Relaxed structures: Fd-3m MgAl2O4(100) on Pnma LaAsTe(001)

2 cells of MgAl2O4(100) on 2 of LaAsTe(001), with [010] along [100]; the film is strained by +3.8% and −2.0% in the plane and −0.8% along its normal. The learned potential PET-MAD placed the film on the substrate, for up to three pairs of terminations. DFT then relaxed up to 6 Å on each side of the interface, with the rest of the substrate held and the rest of the film rigid, and the same atoms of each slab alone.

The interface (36 Al, 20 As, 20 La, 18 Mg, 72 O and 20 Te atoms), relaxed in r2SCAN+rVV10:
186
Lattice="0 7.8981 0 -8.3667 0 0 0 0 57.6" pbc="T T F"
Te -7.319 3.256 6.633
Te -3.135 3.256 6.633
La -5.221 5.448 7.221
La -1.038 5.448 7.221
As -5.231 0.599 7.855
As -1.048 0.599 7.855
As -7.319 7.234 8.768
As -3.136 7.234 8.768
La -7.321 2.127 9.918
La -3.137 2.127 9.918
Te -5.228 4.531 10.164
Te -1.045 4.531 10.164
Te -5.229 0.729 12.034
Te -1.046 0.729 12.034
La -7.321 6.134 11.981
La -3.138 6.134 11.981
As -7.321 3.251 13.196
As -3.138 3.251 13.196
As -5.229 4.647 13.995
As -1.046 4.647 13.995
La -5.229 1.764 15.21
La -1.046 1.764 15.21
Te -7.321 7.169 15.157
Te -3.138 7.169 15.157
Te -7.321 3.22 17.214
Te -3.138 3.22 17.214
La -5.229 5.713 17.161
La -1.046 5.713 17.161
As -5.229 0.698 18.376
As -1.046 0.698 18.376
As -7.321 7.2 19.175
As -3.138 7.2 19.175
Te -5.229 4.678 20.337
Te -1.046 4.678 20.337
La -7.321 2.185 20.39
La -3.138 2.185 20.39
La -7.321 6.134 22.341
La -3.138 6.134 22.341
Te -5.229 0.729 22.394
Te -1.046 0.729 22.394
As -7.321 3.251 23.556
As -3.138 3.251 23.556
As -5.229 4.647 24.355
As -1.046 4.647 24.355
Te -7.321 7.169 25.517
Te -3.138 7.169 25.517
La -5.229 1.764 25.57
La -1.046 1.764 25.57
Te -7.323 3.294 27.515
La -5.221 5.712 27.533
La -1.056 5.699 27.489
Te -3.134 3.223 27.688
As -1.073 0.647 28.565
As -5.237 0.691 28.676
As -3.099 7.135 29.438
As -7.316 7.235 29.501
La -7.506 2.216 30.559
La -3.068 1.803 30.96
Te -5.381 4.95 31.049
Te -0.98 5.101 31.208
O -0.901 1.221 31.852
O -6.03 1.677 32.309
Al -1.345 7.491 32.408
O -3.048 7.588 32.704
Al -5.191 3.13 32.783
O -3.501 2.866 33.005
Mg -6.807 0.376 33.544
Mg -2.376 4.353 33.466
O -0.558 7.676 34.037
Al -3.511 7.489 34.401
O -5.585 3.599 34.466
O -7.242 5.358 34.498
O -3.491 5.57 34.606
O -5.352 7.367 34.593
Al -1.069 1.5 34.685
O -7.533 1.778 34.711
O -1.027 3.425 34.655
Al -5.44 5.469 34.674
Al -7.487 3.613 34.761
O -2.806 1.165 34.869
Mg -4.166 2.448 35.429
Mg -0.074 6.459 35.511
O -0.919 1.622 36.545
O -5.24 5.562 36.489
O -3.494 7.304 36.479
O -5.464 1.481 36.65
Al -7.395 1.574 36.607
O -7.616 3.482 36.569
Al -1.19 3.523 36.598
O -3.116 3.605 36.646
O -1.326 5.438 36.631
Al -3.277 5.492 36.554
Al -5.365 7.475 36.592
O -7.289 7.566 36.66
Mg -2.262 0.548 37.492
Mg -6.393 4.525 37.623
O -7.306 1.471 38.472
O -1.311 3.621 38.473
O -3.123 5.42 38.472
O -5.494 7.57 38.473
Al -5.355 1.558 38.573
Al -3.263 3.533 38.573
Al -1.172 5.508 38.573
Al -7.446 7.482 38.573
O -3.402 1.647 38.673
O -5.214 3.446 38.673
O -7.585 5.596 38.673
O -1.031 7.395 38.673
Mg -0.126 2.545 39.572
Mg -4.309 6.494 39.572
O -5.211 1.642 40.474
O -3.407 3.45 40.473
O -1.028 5.591 40.474
O -7.59 7.399 40.473
Al -3.263 1.559 40.573
Al -5.356 3.533 40.574
Al -7.446 5.508 40.573
Al -1.172 7.482 40.574
O -1.315 1.475 40.673
O -7.303 3.617 40.672
O -5.499 5.424 40.673
O -3.12 7.566 40.672
Mg -6.401 0.57 41.574
Mg -2.218 4.519 41.574
O -3.123 1.471 42.472
O -5.494 3.621 42.474
O -7.306 5.42 42.472
O -1.311 7.57 42.474
Al -1.172 1.558 42.574
Al -7.446 3.533 42.573
Al -5.355 5.508 42.574
Al -3.263 7.482 42.573
O -7.585 1.647 42.673
O -1.031 3.446 42.674
O -3.402 5.596 42.673
O -5.214 7.395 42.674
Mg -4.309 2.545 43.573
Mg -0.126 6.494 43.573
O -1.028 1.642 44.474
O -7.59 3.45 44.473
O -5.211 5.591 44.474
O -3.407 7.399 44.473
Al -7.446 1.559 44.573
Al -1.172 3.533 44.574
Al -3.263 5.508 44.573
Al -5.356 7.482 44.574
O -5.499 1.475 44.673
O -3.12 3.617 44.672
O -1.315 5.424 44.673
O -7.303 7.566 44.672
Mg -2.258 0.611 45.565
Mg -6.441 4.56 45.565
O -7.31 1.473 46.463
O -1.313 3.615 46.487
O -3.127 5.422 46.463
O -5.497 7.564 46.487
Al -5.362 1.578 46.554
O -5.165 3.521 46.593
Al -3.227 3.533 46.593
Al -1.179 5.527 46.554
Al -7.411 7.482 46.593
O -0.982 7.47 46.593
O -3.426 1.668 46.716
O -7.609 5.617 46.716
Mg -0.21 2.439 47.588
Mg -4.394 6.388 47.588
O -5.303 1.755 48.387
Al -5.362 3.634 48.396
O -1.119 5.704 48.387
Al -1.178 7.583 48.396
O -7.257 3.519 48.615
O -3.445 3.489 48.63
O -7.628 7.438 48.63
O -3.073 7.468 48.615
Al -3.393 1.55 48.699
Al -7.576 5.499 48.699
O -1.478 1.448 48.753
O -5.662 5.397 48.753
Mg -6.231 0.76 49.818
Mg -2.047 4.709 49.818
Al -7.682 3.289 50.35
Al -3.499 7.238 50.35
O -4.22 0.871 50.43
O -0.037 4.82 50.43
O -7.227 1.843 50.987
O -3.043 5.793 50.987

The strained slab of Fd-3m MgAl2O4(100) alone (36 Al, 18 Mg and 72 O atoms), relaxed in r2SCAN+rVV10:
126
Lattice="0 7.8981 0 -8.3667 0 0 0 0 32" pbc="T T F"
O -3.732 3.684 6.584
O -7.915 7.633 6.584
O -6.776 2.668 7.124
O -2.592 6.617 7.123
Al -5.206 3.303 7.199
Al -1.022 7.252 7.199
Mg -6.728 0.664 7.709
Mg -2.545 4.614 7.71
O -3.043 1.326 8.823
Al -7.469 3.434 8.834
O -7.227 5.275 8.822
Al -3.286 7.383 8.834
O -1.089 3.427 8.91
O -5.373 3.656 8.948
O -5.272 7.375 8.91
O -1.189 7.606 8.948
O -7.702 1.582 9.172
Al -1.259 1.553 9.18
Al -5.443 5.502 9.18
O -3.519 5.531 9.173
Mg -4.188 2.453 9.963
Mg -0.005 6.402 9.963
O -7.635 3.455 10.848
O -3.452 7.404 10.848
Al -7.462 1.575 11.002
O -1.094 1.704 10.977
Al -1.178 3.584 10.985
Al -3.279 5.524 11.002
O -5.278 5.653 10.977
Al -5.362 7.533 10.985
O -5.498 1.501 11.076
O -3.121 3.63 11.102
O -1.315 5.45 11.076
O -7.304 7.579 11.102
Mg -2.263 0.545 12
Mg -6.446 4.494 12
O -7.31 1.496 12.896
O -1.314 3.645 12.897
O -3.126 5.445 12.896
O -5.497 7.594 12.897
Al -5.358 1.583 12.997
Al -3.266 3.557 12.997
Al -1.175 5.532 12.997
Al -7.449 7.506 12.997
O -3.405 1.671 13.097
O -5.218 3.47 13.097
O -7.589 5.62 13.097
O -1.034 7.419 13.097
Mg -0.129 2.569 13.996
Mg -4.312 6.518 13.996
O -5.215 1.666 14.898
O -3.41 3.474 14.897
O -1.031 5.615 14.898
O -7.594 7.423 14.897
Al -3.266 1.583 14.997
Al -5.359 3.557 14.998
Al -7.45 5.532 14.997
Al -1.176 7.506 14.998
O -1.319 1.499 15.097
O -7.306 3.641 15.096
O -5.502 5.448 15.097
O -3.123 7.59 15.096
Mg -6.404 0.595 15.998
Mg -2.221 4.544 15.998
O -3.126 1.496 16.897
O -5.497 3.645 16.898
O -7.31 5.445 16.897
O -1.314 7.594 16.898
Al -1.175 1.583 16.998
Al -7.449 3.557 16.997
Al -5.358 5.532 16.998
Al -3.266 7.506 16.997
O -7.589 1.671 17.097
O -1.034 3.47 17.098
O -3.405 5.62 17.097
O -5.218 7.419 17.098
Mg -4.312 2.569 17.997
Mg -0.129 6.518 17.997
O -1.031 1.666 18.898
O -7.594 3.474 18.897
O -5.215 5.615 18.898
O -3.41 7.423 18.897
Al -7.45 1.583 18.997
Al -1.176 3.557 18.998
Al -3.266 5.532 18.997
Al -5.359 7.506 18.998
O -5.502 1.499 19.098
O -3.123 3.641 19.096
O -1.319 5.448 19.098
O -7.306 7.59 19.096
Mg -2.261 0.636 19.989
Mg -6.445 4.585 19.989
O -7.313 1.497 20.887
O -1.317 3.64 20.911
O -3.13 5.446 20.887
O -5.5 7.589 20.911
Al -5.365 1.602 20.978
O -5.168 3.545 21.017
Al -3.231 3.558 21.017
Al -1.182 5.551 20.978
Al -7.414 7.507 21.017
O -0.985 7.494 21.017
O -3.429 1.692 21.14
O -7.612 5.641 21.14
Mg -0.214 2.463 22.012
Mg -4.397 6.412 22.012
O -5.306 1.78 22.811
Al -5.365 3.658 22.82
O -1.123 5.729 22.811
Al -1.182 7.607 22.82
O -7.26 3.543 23.039
O -3.076 7.492 23.039
Al -3.396 1.574 23.123
O -3.448 3.513 23.054
Al -7.58 5.524 23.123
O -7.631 7.463 23.054
O -1.482 1.472 23.177
O -5.665 5.421 23.177
Mg -6.234 0.784 24.242
Mg -2.051 4.734 24.242
Al -7.686 3.313 24.774
Al -3.502 7.263 24.774
O -4.224 0.895 24.855
O -0.04 4.844 24.855
O -7.23 1.868 25.41
O -3.047 5.817 25.41
